Relaxed structures: amorphous Ge13Te53Se34

A learned potential made each cell by melting and quenching, and DFT then relaxed it at 0 K.

A cell of the glass, with its volume free (13 Ge, 34 Se and 53 Te atoms), relaxed in r2SCAN+rVV10:
100
Lattice="14.9437 0 0 0 14.9437 0 0 0 14.9437" pbc="T T T"
Te 4.469 9.028 0.026
Se 4.196 5.068 0.138
Te 0.716 10.686 0.35
Te 6.408 1.857 0.696
Ge 2.96 3.162 0.805
Te 13.039 8.194 0.974
Te 13.38 2.912 1.052
Te 8.052 4.977 1.605
Ge 0.744 5.907 1.614
Se 4.105 1.254 1.656
Te 12.011 14.036 1.697
Te 14.532 0.577 1.886
Te 9.082 9.593 1.93
Se 1.812 7.985 2.107
Te 9.114 13.067 2.131
Se 13.478 6.138 2.474
Te 2.855 12.287 2.54
Se 1.703 3.999 2.647
Te 5.596 12.845 2.629
Te 9.99 2.754 2.712
Te 9.833 6.889 2.692
Te 6.161 8.127 2.722
Se 12.995 9.943 2.88
Se 4.732 6.347 3.895
Te 7.42 1.485 3.98
Te 11.868 0.5 4.073
Ge 2.725 7.504 4.254
Te 11.479 8.852 4.66
Te 7.221 4.159 4.787
Se 14.538 11.755 4.792
Te 10.256 4.124 5.138
Te 6.789 9.606 5.084
Se 5.758 13.257 5.147
Se 13.097 4.104 5.176
Se 2.971 9.625 5.346
Se 9.839 14.42 5.283
Te 10.404 11.877 5.422
Se 1.474 6.084 5.646
Te 14.249 7.63 5.559
Se 5.409 0.663 5.654
Te 2.466 14.693 5.655
Se 1.377 2.015 6.042
Te 8.159 7.33 5.973
Ge 0.699 9.962 6.021
Te 14.928 13.593 6.541
Te 5.875 3.414 7.333
Ge 12.971 3.846 7.482
Te 12.242 11.626 7.457
Se 8.657 1.504 7.65
Te 4.67 5.848 7.871
Te 6.537 10.987 7.971
Se 12.507 1.657 8.349
Se 10.956 4.913 8.297
Te 8.337 12.901 8.346
Te 2.17 2.586 8.42
Te 0.919 11.01 8.412
Te 7.165 6.889 8.517
Te 13.444 7.486 8.465
Te 0.079 5.075 8.67
Ge 10.386 2.645 8.828
Te 9.984 8.732 9.01
Se 4.134 8.741 9.099
Te 1.567 8.396 9.242
Te 3.634 14.362 9.485
Ge 7.666 1.411 9.824
Te 10.659 11.483 9.779
Se 5.565 2.467 9.907
Te 1.131 0.431 10.008
Se 11.371 14.155 10.165
Se 7.313 14.05 10.451
Se 9.422 2.594 10.992
Te 13.995 3.538 11.336
Se 2.831 4.78 11.36
Ge 4.844 8.432 11.36
Te 3.328 12.39 11.432
Te 10.256 7.641 11.506
Se 6.593 10.075 11.517
Te 13.785 10.258 11.502
Te 13.02 7.57 11.589
Se 0.963 13.037 11.908
Te 6.343 6.382 12.049
Ge 11.014 14.094 12.475
Ge 4.728 4.479 12.831
Se 3.06 9.111 12.765
Te 5.758 2.059 12.903
Ge 1.081 4.158 12.87
Se 10.192 11.908 13.094
Se 13.161 14.706 13.367
Te 12.36 2.341 13.472
Se 9.248 0.355 13.608
Te 8.93 4.385 13.941
Ge 6.536 10.252 13.894
Se 1.695 2.176 13.991
Te 11.49 5.278 14.142
Te 13.223 11.119 14.101
Se 0.415 6.063 14.174
Se 6.419 12.637 14.199
Se 8.663 9.283 14.372
Ge 8.73 13.17 14.546
Te 2.212 13.032 14.864

A cell of the glass, with its volume free (13 Ge, 34 Se and 53 Te atoms), relaxed in r2SCAN+rVV10:
100
Lattice="15.1388 0 0 0 15.1388 0 0 0 15.1388" pbc="T T T"
Te 3.941 3.676 0.269
Te 8.703 12.828 0.322
Se 4.295 8.884 0.718
Te 14.785 12.132 0.68
Te 11.906 12.535 0.677
Te 4.48 14.744 0.765
Te 3.181 11.185 0.853
Ge 5.606 1.906 1.078
Ge 11.476 3.674 1.075
Se 9.565 5.11 1.079
Se 5.55 5.421 1.239
Se 13.587 4.712 1.437
Se 11.982 8.283 1.401
Se 1.75 5.958 1.531
Te 0.147 14.869 2.126
Te 8.759 15.095 2.133
Se 8.076 8.224 2.231
Ge 10.14 7.055 2.287
Se 11.612 2.101 2.904
Te 0.141 7.362 3.004
Te 5.964 13.462 2.954
Te 13.156 11.821 3.167
Ge 13.674 3.234 3.306
Se 5.773 2.197 3.445
Te 3.59 11.953 3.43
Ge 5.379 4.557 3.456
Se 0.528 1.977 3.558
Te 12.352 9.215 3.777
Te 9.873 13.563 4.137
Ge 7.447 7.514 4.426
Se 3.243 4.608 4.501
Te 2.054 8.62 4.482
Se 10.739 6.522 4.59
Se 7.247 5.179 4.747
Se 5.66 8.871 5.053
Se 13.76 4.613 5.268
Te 7.638 12.464 5.364
Te 3.551 0.207 5.454
Ge 2.977 6.57 5.834
Se 9.313 7.942 5.825
Te 12.34 0.691 6.067
Te 15.08 0.355 6.26
Te 14.753 11.198 6.312
Te 8.624 1.297 6.411
Se 12.201 11.43 6.372
Ge 12.511 3.209 6.694
Se 2.914 13.163 6.683
Se 7.113 14.398 6.998
Se 10.301 4.099 7.082
Te 4.878 11.603 7.162
Te 4.985 7.455 7.252
Te 3.062 2.018 7.443
Se 5.207 3.386 7.44
Se 1.478 5.607 7.464
Se 11.992 8.011 8.153
Te 1.034 8.831 8.528
Ge 11.768 10.369 8.454
Te 7.236 2.235 8.695
Te 9.281 11.002 8.732
Ge 14.969 12.237 8.681
Se 0.038 14.617 8.736
Se 13.347 3.476 8.917
Ge 10.997 3.648 9.33
Te 3.391 5.72 9.254
Se 1.822 11.175 9.487
Te 5.605 12.652 9.716
Te 8.103 8.498 9.758
Ge 10.549 7.577 10.033
Te 3.248 14.119 10.009
Te 11.39 14.608 10.047
Se 13.124 11.54 10.06
Se 2.13 7.634 10.544
Te 9.822 1.677 10.632
Se 10.337 5.333 10.864
Te 6.399 6.144 10.916
Te 13.935 7.628 11.283
Te 5.092 10.176 11.251
Te 9.866 12.483 11.515
Te 13.968 1.276 11.569
Te 5.716 2.569 11.578
Te 1.336 2.46 11.781
Se 11.658 8.621 11.895
Te 6.544 0.013 12.171
Te 1.092 10.199 12.535
Te 13.343 5.231 12.623
Te 3.945 14.316 12.793
Te 5.562 7.718 13.074
Se 3.282 6.401 13.215
Te 0.804 12.916 13.293
Te 7.359 3.998 13.354
Te 8.806 10.402 13.402
Te 6.29 11.549 13.351
Te 0.648 4.529 13.584
Te 10.404 14.211 13.703
Se 11.29 2.758 14.048
Te 13.427 1.03 14.3
Se 0.448 8.877 14.663
Te 1.157 0.742 14.878
Se 7.745 2.154 15.105
Ge 2.39 7.616 15.105

A cell of the glass, with its volume free (13 Ge, 34 Se and 53 Te atoms), relaxed in r2SCAN+rVV10:
100
Lattice="15.0449 0 0 0 15.0449 0 0 0 15.0449" pbc="T T T"
Te 12.611 3.252 0.118
Se 8.633 4.075 0.26
Se 12.189 5.909 0.261
Se 1.83 4.596 0.433
Se 5.493 5.561 0.492
Se 8.767 7.823 0.5
Se 8.204 11.725 0.557
Ge 10.486 11.094 0.728
Se 2.717 8.267 0.872
Te 5.073 14.006 0.936
Ge 9.988 5.834 1.081
Se 11.507 13.195 1.159
Ge 9.172 13.849 1.169
Te 4.205 11.458 1.548
Te 14.614 0.963 1.966
Se 5.748 2.47 2.301
Ge 7.901 3.375 2.48
Se 10.736 9.63 2.596
Te 13.232 10.066 2.561
Te 1.24 13.821 2.551
Te 3.505 0.307 2.937
Se 10.298 5.541 3.408
Se 7.077 9.481 3.402
Te 9.801 1.855 3.466
Te 8.295 14.633 3.475
Te 4.825 5.057 3.82
Se 7.901 5.389 3.79
Se 1.64 9.721 3.816
Te 14.586 4.718 3.943
Te 5.486 11.428 4.011
Te 14.942 7.929 4.341
Te 12.137 12.972 4.62
Te 14.613 0.843 5.077
Se 13.159 3.019 5.153
Te 2.08 2.189 5.393
Te 5.261 2.942 5.62
Te 4.306 7.186 5.58
Te 7.017 8.233 5.62
Te 1.566 11.533 5.644
Te 1.184 5.96 5.912
Se 9.063 11.934 6.05
Te 10.413 9.24 6.193
Te 12.837 10.765 6.194
Te 4.783 14.549 6.216
Se 11.398 14.674 6.456
Te 11.605 6.665 6.675
Te 6.883 11.17 7.14
Se 10.411 3.302 7.322
Ge 2.709 0.648 7.427
Te 3.444 10.507 7.367
Te 8.694 1.485 7.829
Te 5.595 4.658 7.81
Se 1.065 14.016 7.896
Te 14.126 3.75 8.247
Te 10.491 13.007 8.207
Te 6.336 13.705 8.363
Te 13.66 8.505 8.459
Se 8.326 6.907 8.701
Te 2.027 8.681 8.863
Ge 10.691 6.871 9.105
Se 2.839 4.328 9.202
Ge 11.77 3.398 9.296
Te 7.025 2.886 9.447
Te 3.161 1.811 9.752
Te 12.599 14.509 9.808
Te 2.672 13.357 9.888
Se 11.596 8.866 10.012
Se 5.39 8.487 10.062
Te 0.102 10.244 10.084
Te 0.477 5.064 10.259
Te 8.562 11.234 10.306
Se 11.259 5.231 10.731
Ge 7.518 7.637 10.792
Te 11.271 1.552 11.055
Te 6.377 14.98 11.469
Se 9.022 9.173 11.789
Se 1.019 13.697 11.807
Te 12.314 12.672 11.938
Te 9.595 13.099 12.148
Ge 4.371 8.485 12.203
Se 7.465 5.778 12.269
Te 0.291 1.836 12.417
Se 3.23 6.422 12.413
Se 2.764 10.218 12.374
Te 4.992 12.759 12.426
Se 4.408 3.043 12.867
Te 14.096 4.232 12.954
Te 6.892 1.473 13.698
Se 14.63 7.917 13.719
Te 2.921 13.952 13.838
Se 5.898 9.067 13.896
Se 11.561 10.11 13.855
Ge 1.474 9.299 14.155
Te 13.852 0.407 14.298
Ge 6.946 6.97 14.278
Te 9.489 0.57 14.35
Te 2.76 2.359 14.494
Ge 3.378 6.273 14.772
Se 0.353 11.251 14.879
Ge 13.597 9.657 15.011

A cell of the glass, with its volume free (13 Ge, 34 Se and 53 Te atoms), relaxed in r2SCAN+rVV10:
100
Lattice="15.0418 0 0 0 15.0418 0 0 0 15.0418" pbc="T T T"
Ge 11.602 14.994 0.133
Se 13.319 3.629 0.195
Se 5.978 4.925 0.392
Se 13.979 14.854 0.484
Ge 5.799 2.529 0.572
Se 9.548 4.15 0.83
Te 13.02 6.063 0.955
Se 2.41 14.992 1.346
Ge 15.008 10.977 1.415
Te 2.946 6.838 1.741
Se 5.623 9.893 1.783
Se 2.319 11.08 1.82
Se 9.662 12.16 1.96
Se 10.816 0.934 2.141
Se 14.259 8.903 2.166
Te 13.84 13.134 2.394
Se 1.256 3.144 2.701
Se 5.266 2.321 2.875
Se 8.825 8.825 2.851
Ge 2.745 13.147 2.876
Ge 3.011 1.565 2.986
Te 11.282 5.7 3.07
Se 5.073 13.08 3.235
Ge 9.973 14.056 3.288
Te 0.96 6.974 3.641
Te 4.9 8.481 3.761
Se 7.857 5.3 3.878
Se 7.834 14.85 3.925
Ge 7.356 7.574 4.275
Te 10.571 9.825 4.42
Te 13.079 2.417 4.506
Te 1.719 4.458 4.907
Se 12.957 6.684 4.857
Se 14.841 11.466 5.029
Te 1.356 13.671 5.117
Se 3.05 0.957 5.272
Se 10.671 2.458 5.305
Se 11.274 13.646 5.268
Te 6.32 4.361 5.796
Te 4.651 13.492 5.909
Te 1.592 9.933 5.993
Ge 7.461 13.949 6.093
Te 11.011 7.822 6.176
Te 13.909 4.258 6.465
Ge 10.586 0.454 6.618
Se 7.394 8.058 6.659
Se 8.619 11.963 6.779
Se 5.017 10.999 6.967
Te 3.972 7.32 7.322
Te 14.761 8.299 7.266
Se 8.352 0.628 7.527
Te 7.78 5.73 7.673
Se 11.699 4.338 7.877
Te 1.564 6.205 7.948
Te 4.979 2.631 8.208
Te 0.504 2.181 8.384
Ge 6.923 11.403 8.355
Te 13.085 11.511 8.368
Se 12.005 0.479 8.493
Te 14.607 13.799 8.528
Te 3.479 14.6 8.504
Te 1.967 12.296 8.933
Te 12.58 6.353 9.15
Te 4.089 9.173 9.412
Te 2.769 3.405 9.612
Te 7.515 9.392 9.897
Te 6.083 13.313 10.001
Te 10.24 10.191 10.181
Te 10.12 14.29 10.189
Te 14.133 2.57 10.722
Te 0.083 8.564 10.689
Te 6.099 1.234 10.913
Te 14.594 5.306 11.091
Te 13.326 10.945 11.065
Se 10.709 8.04 11.492
Te 3.717 7.387 11.576
Se 2.321 0.161 11.757
Te 2.909 12.777 11.866
Te 12.203 13.609 11.887
Te 8.403 4.065 12.093
Te 8.164 13.05 12.104
Te 5.061 3.441 12.324
Se 10.895 4.831 12.264
Te 1.863 9.196 12.723
Te 1.866 4.92 13.198
Se 11.073 1.341 13.321
Ge 6.556 14.952 13.256
Te 0.657 13.377 13.402
Te 6.265 10.808 13.475
Te 10.62 8.656 13.964
Se 4.044 1.868 14.122
Se 14.633 11.012 14.098
Ge 11.196 3.526 14.231
Ge 8.062 5.293 14.371
Te 8.019 7.926 14.403
Te 4.921 13.11 14.445
Te 10.764 12.634 14.523
Te 4.631 8.787 14.689
Te 0.841 6.813 14.801
Se 7.672 1.169 15.009

A cell of the glass, with its volume free (13 Ge, 34 Se and 53 Te atoms), relaxed in r2SCAN+rVV10:
100
Lattice="15.018 0 0 0 15.018 0 0 0 15.018" pbc="T T T"
Se 2.053 4.092 0.316
Ge 3.943 5.592 0.426
Te 11.761 5.034 0.516
Te 12.578 7.728 0.597
Te 11.518 11.721 0.737
Se 0.271 1.018 0.919
Te 6.953 0.234 0.951
Ge 1.338 8.107 1.067
Te 7.998 7.787 1.186
Se 6.757 10.018 1.214
Te 11.192 1.413 1.301
Te 4.718 1.837 1.345
Se 8.214 3.95 1.388
Se 1.364 10.463 1.544
Te 0.219 13.525 1.497
Ge 13.558 1.687 2.393
Ge 6.08 3.71 2.514
Te 6.011 13.202 2.541
Ge 1.295 4.448 2.56
Se 4.829 5.72 2.615
Se 4.983 9.352 2.695
Se 13.958 4.028 2.771
Te 1.036 6.938 3.386
Se 10.021 1.248 3.557
Ge 9.053 3.447 3.558
Te 8.441 12.405 3.821
Te 8.126 7.463 3.946
Se 2.379 2.912 3.997
Se 1.214 10.198 3.979
Te 0.555 14.022 4.191
Se 13.335 0.211 4.302
Se 10.632 5.11 4.262
Te 12.4 8.335 4.261
Te 13.74 10.788 4.362
Se 6.29 9.183 4.591
Se 6.984 3.435 4.709
Se 10.743 11.366 5.482
Se 4.808 12.086 5.916
Se 7.224 0.225 6.004
Ge 7.088 12.88 5.985
Ge 2.336 4.069 6.092
Se 4.254 5.504 6.114
Te 3.015 7.747 6.117
Te 14.012 3.154 6.31
Se 0.359 5.339 6.469
Te 3.606 14.294 6.451
Ge 10.223 5.076 6.634
Te 11.203 8.518 6.743
Se 9.791 2.838 7.365
Se 8.172 6.08 7.415
Te 14.298 12.061 7.51
Se 2.595 2.246 7.588
Te 0.669 9.666 7.648
Ge 10.417 12.252 7.606
Se 11.425 14.432 7.594
Se 12.035 6.213 7.652
Te 4.757 8.832 8.067
Ge 6.439 0.775 8.171
Se 5.794 3.064 8.189
Te 7.921 11.791 8.173
Ge 7.973 3.947 8.464
Te 0.07 2.159 8.635
Se 4.478 14.596 8.831
Te 2.649 11.015 9.312
Se 8.31 0.375 9.586
Te 11.731 11.124 9.604
Te 0.852 13.221 9.555
Te 5.081 6.584 9.703
Te 14.128 7.675 9.971
Te 12.037 14.394 10.098
Te 12.387 2.233 10.168
Te 1.876 7.332 10.152
Te 7.412 8.079 10.338
Se 8.428 4.087 10.807
Te 5.096 12.019 11.054
Te 9.393 10.536 11.16
Ge 7.823 1.838 11.393
Te 1.51 5.037 11.684
Te 13.737 5.51 11.75
Te 10.831 6.782 11.748
Te 1.441 1.646 11.83
Se 4.733 4.138 11.841
Te 5.318 1.605 12.219
Te 14.107 10.805 12.238
Se 4.594 9.96 12.5
Te 9.43 13.652 12.533
Te 13.805 1.93 12.564
Te 1.671 13.808 12.635
Te 6.942 9.063 12.892
Se 9.433 1.211 13.063
Te 10.854 9.141 13.205
Te 5.925 13.686 13.273
Te 1.537 10.825 13.368
Te 5.926 5.219 13.802
Te 9.639 5.313 13.761
Te 13.006 12.857 13.782
Se 14.803 7.418 14.419
Te 3.48 13.928 14.71
Se 3.312 7.779 14.8
Te 8.858 12.436 14.922

A cell of the glass, with its volume free (13 Ge, 34 Se and 53 Te atoms), relaxed in r2SCAN+rVV10:
100
Lattice="14.9754 0 0 0 14.9754 0 0 0 14.9754" pbc="T T T"
Te 9.61 13.774 0.184
Te 7.089 5.835 0.327
Te 10.03 8.548 0.256
Se 14.062 8.484 0.553
Te 10.923 1.18 1.058
Te 2.576 8.136 1.084
Te 14.287 12.431 1.241
Te 2.909 4.018 1.27
Te 11.811 4.324 1.502
Te 14.776 4.438 1.559
Te 6.623 0.85 1.812
Te 8.67 2.704 1.786
Se 8.922 6.765 1.821
Te 7.417 11.989 2.057
Te 5.025 7.554 2.234
Te 10.645 10.189 2.302
Te 13.467 9.559 2.777
Te 4.021 13.399 2.874
Te 2.594 1.961 3.163
Te 1.945 9.96 3.183
Te 4.119 5.232 3.514
Te 13.283 0.47 3.81
Te 5.633 11.462 4.092
Te 0.167 2.513 4.444
Te 1.764 13.34 4.418
Se 7.314 5.914 4.608
Te 10.509 3.657 4.692
Se 0.208 6.615 4.83
Se 11.043 7.484 4.768
Se 9.89 12.412 5.136
Te 10.127 0.998 5.244
Ge 1.551 8.545 5.3
Te 12.308 11.643 5.426
Ge 8.845 7.35 5.691
Te 5.661 0.648 5.831
Se 7.55 9.346 5.751
Te 13.765 13.875 6.132
Te 2.108 0.349 6.399
Se 12.416 4.107 6.407
Te 1.462 5.15 6.453
Se 0.3 10.098 6.629
Te 4.718 3.23 6.739
Te 3.639 7.807 6.688
Ge 11.614 6.302 6.776
Ge 8.859 11.046 6.828
Te 7.076 4.513 6.95
Te 8.053 0.823 7.069
Se 4.114 10.339 7.062
Se 9.443 6.425 7.828
Se 13.245 7.506 7.962
Te 3.74 13.72 8.025
Se 7.291 12.228 8.136
Se 10.547 10.096 8.165
Ge 2.043 10.519 8.202
Te 14.73 5.633 8.744
Se 10.782 13.721 8.853
Se 10.227 2.913 9.041
Te 13.609 1.209 9.063
Se 1.684 12.619 9.205
Te 6.828 8.411 9.488
Te 2.491 1.596 9.617
Ge 11.126 0.855 9.879
Te 4.637 5.339 9.867
Se 2.078 8.781 9.856
Se 13.506 10.676 9.935
Ge 8.714 13.106 9.897
Te 7.882 3.324 10.007
Ge 9.135 9.535 10.039
Se 4.833 0.988 10.516
Te 2.226 4.204 10.532
Se 5.378 11.742 10.714
Se 14.04 2.792 11.046
Se 7.858 14.953 10.959
Ge 0.324 9.643 11.135
Se 10.532 7.967 11.168
Se 8.419 5.312 11.493
Se 9.051 11.376 11.515
Ge 12.327 9.421 11.614
Te 5.519 9.24 11.785
Se 14.581 13.973 12.016
Se 11.02 0.751 12.242
Se 14.076 7.886 12.19
Ge 13.378 0.995 12.491
Te 5.188 6.198 12.555
Te 4.373 13.033 12.627
Te 4.847 2.197 12.808
Se 1.019 10.973 13.001
Se 11.936 10.949 13.392
Se 2.874 6.348 13.533
Te 2.24 1.847 13.589
Te 8.712 3.989 13.783
Te 11.946 4.8 13.754
Te 14.817 4.94 13.83
Te 7.325 14.945 14.175
Ge 14.08 10.6 14.4
Te 4.153 10.94 14.448
Ge 0.105 14.084 14.352
Se 14.042 1.256 14.765
Se 2.416 14.552 14.849
Te 6.82 10.251 14.912
